Relaxed crystal structures

MgMnV(PO4)2F2 (P-1), relaxed in r2SCAN+U:
{"group": "P-1", "cell": {"a": 5.205, "b": 5.374, "c": 7.269, "alpha": 69.09, "beta": 70.59, "gamma": 89.32}, "sites": [["Mg", "1a", 0, 0, 0], ["Mn", "1c", 0, 0.5, 0], ["V", "1f", 0.5, 0, 0.5], ["P", "2i", 0.389, 0.6331, 0.2519], ["O", "2i", 0.1764, 0.6901, 0.1443], ["O", "2i", 0.318, 0.2816, 0.9099], ["O", "2i", 0.3466, 0.3351, 0.3884], ["O", "2i", 0.346, 0.8175, 0.3823], ["F", "2i", 0.1693, 0.8909, 0.7505]]}

Mg2MnVO4 (R-3m), relaxed in r2SCAN+U:
{"group": "R-3m", "cell": {"a": 3.022, "c": 30.076}, "sites": [["V", "3a", 0, 0, 0], ["Mn", "3b", 0, 0, 0.5], ["Mg", "6c", 0, 0, 0.2509], ["O", "6c", 0, 0, 0.1218], ["O", "6c", 0, 0, 0.3765]]}

MnFeIn2O6 (P-6m2), relaxed in r2SCAN+U:
{"group": "P-6m2", "cell": {"a": 3.371, "c": 11.912}, "sites": [["Fe", "1c", "1/3", "2/3", 0], ["Mn", "1f", "2/3", "1/3", 0.5], ["In", "2g", 0, 0, 0.2547], ["O", "1a", 0, 0, 0], ["O", "1b", 0, 0, 0.5], ["O", "2h", "1/3", "2/3", 0.168], ["O", "2i", "2/3", "1/3", 0.339]]}

CuMnGaO3 (P3m1), relaxed in r2SCAN+U:
{"group": "P3m1", "cell": {"a": 3.052, "c": 8.614}, "sites": [["Ga", "1a", 0, 0, 0], ["O", "1b", "1/3", "2/3", 0.1172], ["Mn", "1b", "1/3", "2/3", 0.3542], ["O", "1c", "2/3", "1/3", 0.4602], ["Cu", "1c", "2/3", "1/3", 0.6728], ["O", "1c", "2/3", "1/3", 0.8881]]}

NaMnScO3 (R3m), relaxed in r2SCAN+U:
{"group": "R3m", "cell": {"a": 3.188, "c": 24.75}, "sites": [["Sc", "3a", 0, 0, 0], ["Na", "3a", 0, 0, 0.2243], ["Mn", "3a", 0, 0, 0.458], ["O", "3a", 0, 0, 0.3759], ["O", "3a", 0, 0, 0.8278], ["O", "3a", 0, 0, 0.6227]]}

NaMnAlO3 (R3m), relaxed in r2SCAN+U:
{"group": "R3m", "cell": {"a": 2.954, "c": 24.737}, "sites": [["Al", "3a", 0, 0, 0], ["Na", "3a", 0, 0, 0.2268], ["Mn", "3a", 0, 0, 0.4545], ["O", "3a", 0, 0, 0.3721], ["O", "3a", 0, 0, 0.8303], ["O", "3a", 0, 0, 0.6274]]}

NaAlO2 (R-3m), relaxed in r2SCAN+U:
{"group": "R-3m", "cell": {"a": 2.865, "c": 15.843}, "sites": [["Al", "3a", 0, 0, 0], ["Na", "3b", 0, 0, 0.5], ["O", "6c", 0, 0, 0.2702]]}

Li3MnAl3O7 (R3m), relaxed in r2SCAN+U:
{"group": "R3m", "cell": {"a": 2.836, "c": 51.562}, "sites": [["Al", "3a", 0, 0, 0], ["Al", "3a", 0, 0, 0.484], ["Al", "3a", 0, 0, 0.242], ["Mn", "3a", 0, 0, 0.7251], ["Li", "3a", 0, 0, 0.1047], ["Li", "3a", 0, 0, 0.8627], ["Li", "3a", 0, 0, 0.6206], ["O", "3a", 0, 0, 0.6857], ["O", "3a", 0, 0, 0.4135], ["O", "3a", 0, 0, 0.798], ["O", "3a", 0, 0, 0.1705], ["O", "3a", 0, 0, 0.556], ["O", "3a", 0, 0, 0.9285], ["O", "3a", 0, 0, 0.3139]]}

Li2Be2MnAl2O7 (P3m1), relaxed in r2SCAN+U:
{"group": "P3m1", "cell": {"a": 2.807, "c": 16.825}, "sites": [["Al", "1a", 0, 0, 0], ["O", "1b", "1/3", "2/3", 0.0588], ["Be", "1b", "1/3", "2/3", 0.1551], ["O", "1a", 0, 0, 0.1862], ["Be", "1a", 0, 0, 0.2829], ["O", "1b", "1/3", "2/3", 0.3139], ["Mn", "1b", "1/3", "2/3", 0.4355], ["O", "1c", "2/3", "1/3", 0.5028], ["Li", "1a", 0, 0, 0.5785], ["O", "1b", "1/3", "2/3", 0.6597], ["Al", "1c", "2/3", "1/3", 0.7195], ["O", "1a", 0, 0, 0.7803], ["Li", "1b", "1/3", "2/3", 0.859], ["O", "1c", "2/3", "1/3", 0.9401]]}

Li3MnAl3O7 (R3m), relaxed in HSE06:
{"group": "R3m", "cell": {"a": 2.833, "c": 51.523}, "sites": [["Al", "3a", 0, 0, 0], ["Al", "3a", 0, 0, 0.4839], ["Al", "3a", 0, 0, 0.2419], ["Mn", "3a", 0, 0, 0.725], ["Li", "3a", 0, 0, 0.1045], ["Li", "3a", 0, 0, 0.8625], ["Li", "3a", 0, 0, 0.6205], ["O", "3a", 0, 0, 0.6858], ["O", "3a", 0, 0, 0.4131], ["O", "3a", 0, 0, 0.7979], ["O", "3a", 0, 0, 0.1704], ["O", "3a", 0, 0, 0.5559], ["O", "3a", 0, 0, 0.9284], ["O", "3a", 0, 0, 0.314]]}

Li3MnAl3O7 (Cm), relaxed in r2SCAN+U:
{"group": "Cm", "cell": {"a": 9.886, "b": 2.837, "c": 8.454, "beta": 94.18}, "sites": [["Mn", "2a", 0, 0, 0], ["Li", "2a", 0.2946, 0, 0.1603], ["Al", "2a", 0.585, 0, 0.2923], ["Li", "2a", 0.8687, 0, 0.4321], ["Al", "2a", 0.154, 0, 0.5751], ["Li", "2a", 0.4266, 0, 0.6987], ["Al", "2a", 0.7241, 0, 0.8649], ["O", "2a", 0.9628, 0, 0.237], ["O", "2a", 0.2081, 0, 0.3645], ["O", "2a", 0.533, 0, 0.5097], ["O", "2a", 0.7768, 0, 0.6459], ["O", "2a", 0.1026, 0, 0.7888], ["O", "2a", 0.3453, 0, 0.9186], ["O", "2a", 0.6567, 0, 0.0762]]}

Li3MnAl3O7 (P21), relaxed in r2SCAN+U:
{"group": "P2_1", "cell": {"a": 5.371, "b": 4.922, "c": 11.464, "beta": 103.39}, "sites": [["Mn", "2a", 0.3214, 0, -0.004], ["Li", "2a", 0.9052, 0.0093, 0.1515], ["Al", "2a", 0.4785, 0.0101, 0.2939], ["Al", "2a", 0.0425, 0.0087, 0.4289], ["Li", "2a", 0.6198, -0.0002, 0.5698], ["Li", "2a", 0.1879, 0.0013, 0.7087], ["Al", "2a", 0.7607, 0.0048, 0.8468], ["O", "2a", 0.309, 0.4195, 0.0139], ["O", "2a", 0.9318, 0.4017, 0.1539], ["O", "2a", 0.4583, 0.3669, 0.2783], ["O", "2a", 0.0342, 0.3664, 0.4427], ["O", "2a", 0.6459, 0.4109, 0.5826], ["O", "2a", 0.2024, 0.409, 0.696], ["O", "2a", 0.7266, 0.3662, 0.836]]}
